Relaxed structures from a DFT study of C on Si's site near the interface of SiO2 on 4H-SiC(1-100)

They can include metastable forms and reference structures, such as a clean host or a free molecule. Learned potentials proposed many of the starting structures, and made any amorphous part.

A periodic cell (C81H4O69Si111, charge -2), relaxed in r2SCAN:
265
Lattice="12.3112 0 0 0 10.0772 0 -0.1149 0.7693 25.09" pbc="T T T"
Si 7.635 5.179 0.192
Si 4.541 5.297 0.174
C 7.77 7.083 0.2
C 1.502 7.202 0.236
C 4.617 7.21 0.15
H 3.055 10.046 0.161
Si 1.491 5.312 0.313
Si 10.761 5.162 0.354
C 10.753 7.053 0.371
C 6.085 4.594 1.047
Si 6.106 2.708 1.129
Si 3.039 2.8 1.119
C 9.164 4.558 1.123
Si 3.068 7.783 1.134
Si 6.174 7.791 1.058
C 6.178 9.674 1.149
Si -0.006 2.669 1.151
Si 9.194 2.713 1.218
C 0.002 4.555 1.168
C 3.047 4.696 1.176
Si 9.222 7.777 1.198
Si 12.291 7.781 1.186
C 3.057 9.651 1.185
C 9.2 9.671 1.166
C 12.244 9.658 1.181
Si 1.513 0.214 2.035
Si 4.604 0.222 2.023
C 1.54 2.107 2.014
C 4.564 2.121 1.991
Si 7.674 0.208 2.089
Si 10.73 0.205 2.09
C 7.641 2.106 2.054
C 10.752 2.1 2.055
C 6.157 7.138 2.85
Si 6.119 5.239 2.878
Si 9.188 5.233 2.918
Si 12.292 5.223 2.95
Si 3.055 5.272 2.947
C 9.213 7.129 2.942
C 12.294 7.123 2.937
C 3.064 7.159 2.913
Si 1.522 2.726 3.809
Si 4.582 2.73 3.794
Si 7.658 2.726 3.823
Si 10.748 2.723 3.827
C 1.521 4.617 3.83
C 4.595 4.623 3.799
C 7.651 4.616 3.794
C 10.735 4.612 3.805
Si 1.521 7.772 3.829
Si 4.61 7.777 3.792
Si 7.672 7.76 3.819
Si 10.754 7.757 3.84
C 7.676 9.646 3.837
C 10.739 9.643 3.832
C 1.512 9.658 3.8
C 4.605 9.663 3.795
Si 3.053 0.204 4.704
Si 6.132 0.205 4.715
Si 9.214 0.202 4.742
Si 12.287 0.198 4.707
C -0.022 2.101 4.685
C 3.057 2.104 4.677
C 6.12 2.101 4.681
C 9.202 2.103 4.694
Si 1.513 5.251 5.614
Si 4.593 5.255 5.587
Si 7.664 5.254 5.589
Si 10.739 5.25 5.595
C 1.518 7.139 5.598
C 4.599 7.149 5.574
C 7.674 7.144 5.59
C 10.748 7.135 5.6
C -0.026 9.63 6.44
Si 3.051 2.728 6.456
Si 6.129 2.721 6.461
Si 9.208 2.729 6.476
Si 12.28 2.732 6.47
C 3.06 4.623 6.484
C 6.124 4.613 6.459
C 9.204 4.623 6.471
C 12.273 4.623 6.48
Si -0.028 7.764 6.498
Si 3.049 7.782 6.494
Si 6.136 7.772 6.481
Si 9.222 7.786 6.5
C 3.035 9.661 6.468
C 6.136 9.656 6.485
C 9.238 9.665 6.495
C 1.513 2.11 7.303
C 4.591 2.096 7.314
C 7.669 2.099 7.343
C 10.74 2.122 7.342
Si 1.429 0.227 7.4
Si 10.846 0.237 7.432
Si 4.571 10.273 7.354
Si 7.701 10.278 7.372
Si 6.123 5.244 8.238
C 6.143 7.138 8.248
Si 12.263 5.244 8.279
Si 3.041 5.25 8.284
Si 9.222 5.257 8.265
C -0.039 7.131 8.281
C 3.033 7.157 8.283
C 9.235 7.162 8.275
Si 1.479 2.689 9.077
Si 4.585 2.709 9.075
Si 7.675 2.714 9.121
Si 10.761 2.706 9.135
C 1.486 4.586 9.135
C 7.662 4.609 9.089
Si 4.604 7.752 9.148
C 4.56 9.633 9.122
C 7.719 9.652 9.147
C 4.604 4.606 9.157
C 10.734 4.604 9.195
Si 1.461 7.803 9.198
Si 7.691 7.77 9.156
Si 10.774 7.811 9.219
C 1.362 9.699 9.157
C 10.892 9.706 9.186
C -0.026 0.427 9.288
C -0.017 1.896 9.91
C 3.042 2.05 9.893
C 6.109 2.079 9.949
C 9.21 2.089 10.008
Si 2.97 10.228 10.021
Si 6.13 10.269 9.984
Si 9.309 10.282 10.068
Si 7.653 5.238 10.842
Si 1.471 5.218 10.908
C 4.653 7.11 10.932
C 7.682 7.134 10.936
Si 4.639 5.218 10.978
Si 10.73 5.243 11.008
C 1.487 7.11 10.961
C 10.72 7.138 11.002
Si 3.019 2.676 11.595
Si 6.061 2.667 11.709
C 3.03 4.569 11.734
C 6.137 9.672 11.747
Si -0.016 2.581 11.809
Si 9.222 2.671 11.787
C 9.123 4.55 11.768
Si 3.083 7.687 11.778
Si 6.168 7.8 11.82
C 3.056 9.551 11.799
C -0.041 4.525 11.857
C 6.204 4.545 11.851
Si -0.053 7.769 11.91
Si 9.192 7.819 11.872
C 9.23 9.69 11.859
C -0.027 9.505 12.257
C 1.609 1.996 12.61
C 4.507 2.074 12.583
C 7.601 2.107 12.62
Si 4.578 10.256 12.635
C 10.736 2.053 12.689
Si 1.54 10.171 12.744
Si 7.653 10.317 12.663
Si 10.781 10.257 12.872
O 8.694 4.944 13.144
O 3.263 6.902 13.239
O 12.133 6.905 13.323
Si 2.971 5.307 13.439
Si 7.153 4.441 13.506
O 6.376 7.48 13.454
O 8.971 7.558 13.513
Si 0.061 5.333 13.568
H 10.736 2.525 13.68
O 2.085 2.555 13.905
O 7.31 2.831 13.88
H 4.668 9.804 14.038
Si 3.727 2.753 14.102
O 1.548 5.185 14.186
O 7.572 9.71 14.187
O 3.993 4.379 14.328
Si 7.648 8.084 14.321
O 1.98 9.852 14.312
O 10.608 9.99 14.526
O 11.375 4.854 14.762
O 6.653 5.113 14.864
O 4.12 2.043 15.485
Si 1.784 9.033 15.665
O 2.771 7.729 15.773
O 0.233 8.582 15.836
O 7.654 7.791 15.924
Si 11.149 9.416 15.924
Si 11.29 4.557 16.336
Si 6.082 5.135 16.364
O 10.98 2.974 16.504
O 5.062 6.395 16.466
O 9.997 8.561 16.659
Si 3.975 7.516 16.837
Si 4.154 2.814 16.899
O 5.445 3.757 16.924
O 2.236 10.037 16.881
O 10.066 5.355 17.024
O 11.49 10.575 17.006
O 2.921 3.842 17.116
O 0.385 4.853 17.137
O 4.62 9.014 17.117
Si 8.519 8.291 17.233
O 7.369 5.214 17.303
Si 11.686 1.964 17.544
O 0.929 2.367 17.749
Si 1.491 3.885 17.842
Si 3.588 10.131 17.766
O 4.162 1.563 17.944
Si 8.776 5.472 17.993
O 7.799 9.589 17.966
O 3.256 7.094 18.24
O 8.668 7.077 18.343
O 11.043 2.183 19.007
O 8.9 4.323 19.158
O 3.256 9.585 19.264
O 1.752 4.313 19.382
Si 8.036 10.177 19.49
Si 3.362 7.994 19.581
O 9.616 9.796 19.62
O 7.899 1.761 19.786
O 4.842 7.717 20.16
Si 8.563 3.223 20.331
O 11.72 8.166 20.343
O 2.109 7.587 20.497
O 7.029 9.296 20.471
Si 11.28 2.165 20.602
Si 10.69 9.373 20.745
Si 1.193 4.343 20.894
O 0.189 3.091 21.106
O 0.382 5.745 21.081
Si 0.626 7.349 21.082
Si 6.127 8.051 21.075
O 11.549 10.714 21.081
O 9.887 2.769 21.16
O 6.957 6.667 21.252
O 7.78 4.168 21.44
O 2.451 4.169 21.937
O 9.681 8.96 21.929
Si 7.818 5.634 22.171
O 9.259 6.414 22.353
O 5.498 8.346 22.528
O 0.623 7.92 22.58
Si 9.384 7.887 23.067
O 2.945 8.979 23.108
Si 2.755 4.532 23.488
Si 4.483 8.941 23.615
O 4.106 5.443 23.744
O 7.325 5.467 23.716
Si 1.416 8.812 23.652
O 0.78 10.326 23.677
O 4.978 10.508 23.722
O 7.654 0.914 23.845
O 10.502 0.888 23.878
O 1.469 5.446 23.896
O 8.003 8.242 23.889
H 10.706 5.517 24.033
O 10.658 8.14 24.04
Si 6.18 1.132 24.551
Si 11.99 1.056 24.562
Si 9.076 1.222 24.595
O 2.871 3.281 24.554
O 5.967 2.743 24.733
O -0.086 2.677 24.752
O 9.084 2.845 24.8

A periodic cell (C81H4O69Si111, charge -2), relaxed in r2SCAN:
265
Lattice="12.3112 0 0 0 10.0772 0 -0.1149 0.7693 25.09" pbc="T T T"
Si 7.63 5.165 0.195
Si 4.535 5.274 0.184
C 7.767 7.071 0.215
C 1.496 7.181 0.246
C 4.615 7.19 0.16
H 3.046 10.032 0.192
Si 1.484 5.289 0.326
Si 10.754 5.141 0.363
C 10.749 7.034 0.381
Si 3.033 2.778 1.136
C 9.157 4.539 1.133
C 6.082 4.574 1.056
Si 3.064 7.761 1.147
Si 6.17 7.77 1.076
Si 12.301 2.647 1.175
Si 6.104 2.689 1.158
Si 9.191 2.694 1.244
C -0.006 4.533 1.181
C 3.041 4.674 1.189
Si 9.221 7.756 1.216
Si 12.287 7.758 1.202
C 3.051 9.628 1.214
C 12.241 9.636 1.208
C 6.174 9.653 1.184
C 9.199 9.651 1.198
C 1.535 2.084 2.039
C 4.557 2.1 2.016
Si 1.507 0.191 2.067
Si 4.596 0.201 2.054
Si 7.674 0.188 2.122
Si 10.731 0.183 2.122
C 7.641 2.084 2.082
C 10.749 2.079 2.083
Si 6.118 5.215 2.894
Si 9.187 5.21 2.933
C 3.062 7.135 2.925
C 6.156 7.116 2.865
Si 3.052 5.247 2.963
Si 12.289 5.197 2.966
C 9.214 7.106 2.957
C 12.292 7.099 2.952
Si 1.518 2.702 3.837
Si 4.574 2.706 3.822
C 1.518 4.592 3.847
C 4.592 4.598 3.813
C 7.651 4.591 3.81
C 10.733 4.587 3.823
Si 1.521 7.744 3.846
Si 7.673 7.734 3.837
Si 4.608 7.751 3.808
C 1.505 9.631 3.837
C 4.596 9.64 3.83
Si 7.661 2.702 3.853
Si 10.749 2.699 3.856
Si 10.754 7.729 3.86
C 7.68 9.623 3.873
C 10.744 9.617 3.87
Si 3.041 0.181 4.743
Si 6.13 0.184 4.739
C 3.048 2.077 4.714
C 6.118 2.079 4.703
C 9.208 2.076 4.731
C 12.288 2.076 4.718
Si 9.222 0.178 4.779
Si 12.287 0.18 4.754
Si 1.509 5.221 5.636
Si 4.59 5.226 5.603
Si 7.668 5.225 5.608
Si 10.743 5.22 5.618
C 1.519 7.116 5.613
C 4.603 7.124 5.582
C 7.676 7.118 5.601
C 10.75 7.111 5.616
Si 3.033 2.699 6.502
Si 6.129 2.702 6.483
Si 9.227 2.7 6.523
Si 12.28 2.698 6.511
C 3.058 4.59 6.499
C 6.125 4.591 6.474
C 9.208 4.59 6.489
C 12.273 4.583 6.497
Si -0.026 7.731 6.525
Si 3.058 7.742 6.514
Si 6.14 7.744 6.495
Si 9.221 7.743 6.527
C -0.027 9.621 6.511
C 3.027 9.63 6.523
C 6.136 9.632 6.501
C 9.241 9.631 6.549
C 4.59 2.074 7.336
C 1.493 2.077 7.376
C 7.67 2.077 7.363
C 10.761 2.087 7.413
Si 4.58 10.256 7.381
Si 7.689 10.26 7.399
Si 1.463 10.26 7.462
Si 10.801 10.266 7.481
Si 3.057 5.236 8.293
Si 6.126 5.224 8.253
Si 9.216 5.242 8.279
Si 12.266 5.209 8.296
C -0.033 7.078 8.266
C 3.068 7.116 8.273
C 6.151 7.119 8.257
C 9.222 7.121 8.279
Si 4.585 2.697 9.097
Si 7.682 2.701 9.141
C 1.518 4.604 9.138
C 7.659 4.591 9.104
Si 4.612 7.731 9.147
C 4.57 9.616 9.137
Si 1.439 2.699 9.172
Si 10.81 2.713 9.234
C 4.613 4.588 9.173
C 10.712 4.618 9.204
Si 1.466 7.733 9.188
Si 7.699 7.748 9.16
Si 10.8 7.748 9.228
C 1.359 9.59 9.24
C 7.713 9.633 9.16
C 10.902 9.606 9.259
C 3.045 2.043 9.914
C 6.115 2.065 9.963
C 9.209 2.079 10.028
Si 2.981 10.223 10.014
Si 6.132 10.259 10.002
C -0.009 2.277 10.127
C -0.026 9.431 10.066
Si 9.303 10.274 10.053
Si 1.484 5.22 10.918
Si 7.656 5.231 10.851
C 1.558 7.084 10.935
C 4.671 7.107 10.932
C 7.684 7.129 10.946
Si 4.646 5.214 10.986
Si 10.727 5.247 11.022
C 10.69 7.114 11.009
Si 3.025 2.689 11.606
Si 6.071 2.668 11.714
Si -0.017 7.787 11.693
C -0.016 9.632 11.675
Si 9.223 2.68 11.794
C 3.04 4.572 11.752
C 9.124 4.55 11.776
Si 3.108 7.684 11.772
Si 6.175 7.796 11.826
C 3.072 9.558 11.788
C 6.141 9.669 11.77
C 9.228 9.683 11.83
Si -0.014 2.766 11.875
C 6.21 4.543 11.864
Si 9.192 7.804 11.874
C -0.042 4.673 11.957
C 1.604 2.048 12.637
C 4.518 2.081 12.587
C 7.608 2.111 12.631
Si 1.521 10.23 12.577
Si 4.58 10.27 12.641
C 10.744 2.089 12.703
Si 7.665 10.327 12.662
Si 10.812 10.298 12.666
O 8.703 4.94 13.157
O 3.309 6.917 13.236
O -0.033 7.161 13.262
Si 2.987 5.329 13.446
Si 7.164 4.436 13.516
O 6.378 7.493 13.466
O 8.974 7.561 13.518
Si 0.094 5.577 13.587
H 10.674 2.44 13.741
O 7.314 2.827 13.894
O 2.128 2.49 13.958
Si 3.762 2.766 14.106
O 1.618 9.693 14.13
H 4.609 9.814 14.051
O 1.564 5.266 14.205
O 7.617 9.725 14.188
O 4 4.394 14.334
Si 7.654 8.096 14.32
O 10.902 9.797 14.255
O 11.395 5.189 14.809
O 6.669 5.112 14.874
O 4.222 2.087 15.483
Si 1.731 9.019 15.58
O 2.773 7.767 15.708
Si 11.193 9.437 15.8
O 7.637 7.826 15.927
O 0.227 8.536 15.975
Si 11.336 4.746 16.347
O 11.012 3.16 16.444
Si 6.099 5.182 16.371
O 5.058 6.428 16.423
O 9.942 8.744 16.545
O 11.505 0.671 16.693
O 2.279 10.138 16.651
Si 3.969 7.547 16.785
Si 4.192 2.862 16.895
O 5.479 3.812 16.98
O 2.947 3.884 17.071
O 10.113 5.497 17.083
O 4.608 9.046 17.065
O 0.439 4.973 17.157
Si 8.51 8.391 17.201
O 7.385 5.326 17.302
Si 11.69 2.062 17.414
O 0.925 2.454 17.696
Si 3.557 10.177 17.654
Si 1.529 3.956 17.817
O 4.144 1.593 17.919
O 7.778 9.674 17.945
Si 8.789 5.583 18.001
O 3.251 7.115 18.187
O 8.692 7.197 18.329
O 11.028 2.121 18.89
O 8.89 4.406 19.143
O 3.13 9.612 19.123
O 1.831 4.35 19.361
Si 3.317 8.044 19.512
Si 8.014 10.227 19.481
O 9.584 9.808 19.624
O 7.888 1.814 19.768
O 4.8 7.831 20.122
Si 8.56 3.281 20.296
O 2.081 7.63 20.447
O 11.689 8.174 20.355
Si 11.282 2.172 20.488
O 7.007 9.339 20.458
Si 10.667 9.393 20.746
Si 1.216 4.351 20.853
O 11.534 0.662 21.033
O 0.203 3.094 20.969
O 0.399 5.75 21.047
O 9.914 2.818 21.063
Si 0.616 7.359 21.065
Si 6.095 8.093 21.051
O 6.915 6.694 21.224
O 7.783 4.202 21.426
O 2.431 4.15 21.943
O 9.677 9 21.953
Si 7.791 5.672 22.154
O 9.232 6.453 22.328
O 5.48 8.356 22.517
O 0.633 7.902 22.573
Si 9.375 7.907 23.075
O 2.938 8.973 23.125
Si 2.74 4.51 23.497
Si 4.477 8.929 23.628
O 7.313 5.487 23.706
Si 1.409 8.791 23.661
O 0.764 10.302 23.693
O 4.093 5.42 23.754
O 4.974 10.493 23.755
O 7.649 0.895 23.879
O 10.494 0.867 23.906
O 1.456 5.425 23.908
O 7.997 8.245 23.907
H 10.692 5.503 24.038
O 10.655 8.124 24.049
Si 11.984 1.034 24.586
Si 6.176 1.114 24.585
Si 9.073 1.202 24.627
O 2.859 3.262 24.568
O -0.09 2.654 24.776
O 5.964 2.724 24.761
O 9.081 2.826 24.826

A periodic cell (C81H4O69Si111, charge -1, net moment 1 μB), relaxed in r2SCAN:
265
Lattice="12.3112 0 0 0 10.0772 0 -0.1149 0.7693 25.09" pbc="T T T"
C 4.616 7.208 0.149
Si 7.634 5.178 0.186
Si 4.541 5.295 0.17
C 7.769 7.082 0.199
C 1.501 7.2 0.234
H 3.053 10.045 0.163
Si 10.76 5.159 0.348
Si 1.491 5.309 0.308
C 10.752 7.051 0.368
C 6.084 4.592 1.048
Si -0.006 2.668 1.148
Si 6.106 2.707 1.128
Si 3.039 2.799 1.115
C 9.163 4.557 1.122
Si 3.067 7.78 1.127
Si 6.172 7.788 1.052
Si 9.193 2.712 1.215
C 0.001 4.554 1.167
C 3.046 4.694 1.176
Si 9.221 7.774 1.193
Si 12.291 7.778 1.179
C 3.055 9.648 1.187
C 6.177 9.671 1.151
C 9.2 9.67 1.167
C 12.243 9.656 1.182
Si 1.51 0.212 2.031
Si 4.603 0.221 2.018
C 1.539 2.105 2.016
C 4.563 2.119 1.994
Si 7.673 0.207 2.084
Si 10.731 0.204 2.085
C 7.641 2.103 2.055
C 10.751 2.098 2.056
Si 6.118 5.236 2.874
Si 9.187 5.231 2.912
Si 12.291 5.22 2.943
Si 3.055 5.269 2.943
C 6.155 7.136 2.85
C 9.213 7.127 2.941
C 12.293 7.121 2.935
C 3.063 7.157 2.912
Si 1.522 2.726 3.804
Si 4.581 2.729 3.79
Si 7.657 2.725 3.819
Si 10.747 2.723 3.822
C 1.52 4.616 3.831
C 4.593 4.62 3.8
C 7.651 4.614 3.794
C 10.734 4.61 3.805
Si 1.521 7.767 3.82
Si 4.609 7.772 3.786
Si 7.671 7.755 3.813
Si 10.753 7.752 3.832
C 7.674 9.643 3.839
C 10.74 9.641 3.836
C 1.51 9.655 3.804
C 4.604 9.66 3.798
Si 3.054 0.204 4.693
Si 6.131 0.206 4.71
Si 9.21 0.202 4.727
Si 12.286 0.203 4.702
C 3.055 2.102 4.681
C 6.119 2.1 4.682
C 9.203 2.101 4.698
C 12.288 2.101 4.686
Si 1.511 5.248 5.61
Si 4.593 5.25 5.584
Si 7.662 5.248 5.585
Si 10.74 5.246 5.59
C 1.515 7.14 5.598
C 4.599 7.145 5.573
C 7.672 7.14 5.589
C 10.749 7.135 5.599
Si 3.05 2.728 6.456
Si 6.128 2.722 6.458
Si 9.207 2.729 6.475
Si 12.279 2.729 6.463
C 3.056 4.622 6.488
C 6.124 4.612 6.46
C 9.206 4.621 6.474
C 12.272 4.617 6.481
Si -0.028 7.761 6.498
Si 3.053 7.764 6.49
Si 6.136 7.766 6.48
Si 9.217 7.766 6.495
C -0.028 9.646 6.46
C 3.046 9.65 6.468
C 6.135 9.653 6.483
C 9.22 9.651 6.492
C 1.507 2.099 7.311
C 4.59 2.095 7.316
C 7.669 2.099 7.344
C 10.744 2.108 7.348
Si 1.491 10.287 7.353
Si 4.582 10.276 7.357
Si 7.686 10.281 7.375
Si 10.771 10.293 7.375
Si 6.123 5.244 8.237
C 6.143 7.14 8.247
Si 3.04 5.246 8.287
Si 12.263 5.236 8.277
Si 9.224 5.253 8.267
C -0.038 7.128 8.277
C 3.03 7.159 8.285
C 9.239 7.164 8.277
Si 1.484 2.68 9.087
Si 4.589 2.715 9.076
Si 7.671 2.72 9.121
Si 10.757 2.696 9.145
C 1.48 4.578 9.138
C 7.662 4.612 9.09
C 4.558 9.634 9.121
C 7.722 9.653 9.145
C 4.604 4.609 9.158
C 10.738 4.596 9.197
Si 1.456 7.798 9.193
Si 4.606 7.751 9.151
Si 7.69 7.768 9.158
Si 10.782 7.806 9.213
C 1.334 9.726 9.159
C 10.926 9.738 9.181
C -0.022 0.354 9.576
C 3.046 2.057 9.896
C 6.11 2.082 9.95
C -0.016 1.891 9.951
C 9.206 2.096 10.011
Si 2.979 10.243 10.024
Si 6.13 10.273 9.989
Si 9.301 10.296 10.069
Si 7.651 5.241 10.845
Si 1.472 5.222 10.91
C 4.654 7.114 10.932
C 7.682 7.137 10.935
Si 4.641 5.222 10.981
Si 10.73 5.248 11.01
C 1.489 7.119 10.953
C 10.721 7.149 10.995
Si 3.023 2.686 11.602
Si 6.062 2.673 11.713
C 3.03 4.578 11.735
C 6.137 9.675 11.747
Si -0.016 2.609 11.836
Si 9.221 2.679 11.793
C 9.124 4.558 11.77
Si 3.086 7.691 11.777
Si 6.17 7.803 11.824
C 3.052 9.556 11.79
C 9.236 9.694 11.848
C -0.042 4.541 11.863
C 6.204 4.549 11.852
Si -0.052 7.772 11.905
Si 9.189 7.822 11.872
C -0.026 9.517 12.229
C 1.61 2.005 12.614
C 4.507 2.079 12.584
C 7.603 2.112 12.621
Si 4.578 10.261 12.634
C 10.736 2.059 12.693
Si 1.542 10.177 12.746
Si 7.654 10.322 12.663
Si 10.781 10.262 12.872
O 8.694 4.949 13.143
O 3.261 6.91 13.235
O 12.137 6.921 13.319
Si 2.973 5.315 13.445
Si 7.153 4.446 13.513
O 6.379 7.484 13.453
O 8.973 7.563 13.508
Si 0.059 5.349 13.581
H 10.731 2.521 13.689
O 2.088 2.558 13.905
O 7.31 2.834 13.878
H 4.655 9.799 14.033
Si 3.731 2.759 14.11
O 1.549 5.194 14.187
O 7.583 9.712 14.181
O 3.995 4.385 14.324
Si 7.652 8.086 14.326
O 1.967 9.841 14.303
O 10.624 9.979 14.513
O 11.371 4.871 14.765
O 6.648 5.119 14.863
O 4.127 2.046 15.486
Si 1.786 9.03 15.67
O 2.777 7.73 15.768
O 0.235 8.578 15.837
O 7.653 7.794 15.924
Si 11.152 9.414 15.926
Si 11.293 4.564 16.344
Si 6.086 5.139 16.371
O 10.983 2.981 16.498
O 5.063 6.396 16.467
O 9.992 8.564 16.647
Si 3.977 7.517 16.841
Si 4.161 2.815 16.906
O 5.453 3.756 16.923
O 2.242 10.044 16.871
O 10.075 5.364 17.032
O 11.487 10.582 16.993
O 2.928 3.844 17.113
O 0.395 4.857 17.129
O 4.621 9.014 17.117
Si 8.518 8.296 17.237
O 7.379 5.219 17.296
Si 11.689 1.969 17.539
O 0.934 2.368 17.733
Si 1.497 3.886 17.838
Si 3.59 10.131 17.767
O 4.167 1.563 17.945
Si 8.78 5.477 17.999
O 7.798 9.594 17.962
O 3.252 7.095 18.238
O 8.668 7.082 18.345
O 11.051 2.183 19.003
O 8.9 4.326 19.16
O 3.249 9.585 19.261
O 1.752 4.308 19.379
Si 8.035 10.18 19.489
Si 3.358 7.993 19.582
O 9.615 9.794 19.616
O 7.899 1.762 19.784
O 4.839 7.719 20.159
Si 8.563 3.223 20.33
O 11.715 8.162 20.343
O 2.106 7.587 20.498
O 7.028 9.297 20.467
Si 11.282 2.163 20.599
Si 10.688 9.372 20.742
Si 1.193 4.339 20.891
O 0.191 3.086 21.108
O 0.382 5.74 21.079
Si 0.622 7.345 21.079
Si 6.127 8.052 21.07
O 11.547 10.712 21.079
O 9.888 2.768 21.156
O 6.956 6.667 21.249
O 7.781 4.166 21.441
O 2.453 4.165 21.934
O 9.678 8.962 21.928
Si 7.815 5.632 22.166
O 9.256 6.412 22.358
O 5.502 8.347 22.527
O 0.619 7.913 22.579
Si 9.381 7.887 23.063
O 2.944 8.974 23.107
Si 2.756 4.527 23.482
Si 1.415 8.807 23.644
Si 4.483 8.938 23.608
O 4.106 5.438 23.745
O 7.32 5.466 23.715
O 0.781 10.323 23.679
O 4.973 10.506 23.727
O 7.652 0.911 23.847
O 10.501 0.885 23.879
O 1.469 5.44 23.896
O 8.003 8.245 23.892
H 10.706 5.51 24.029
O 10.655 8.14 24.039
Si 6.177 1.131 24.547
Si 11.991 1.054 24.556
Si 9.076 1.22 24.591
O 2.871 3.278 24.555
O 5.965 2.741 24.735
O -0.086 2.674 24.754
O 9.084 2.843 24.801
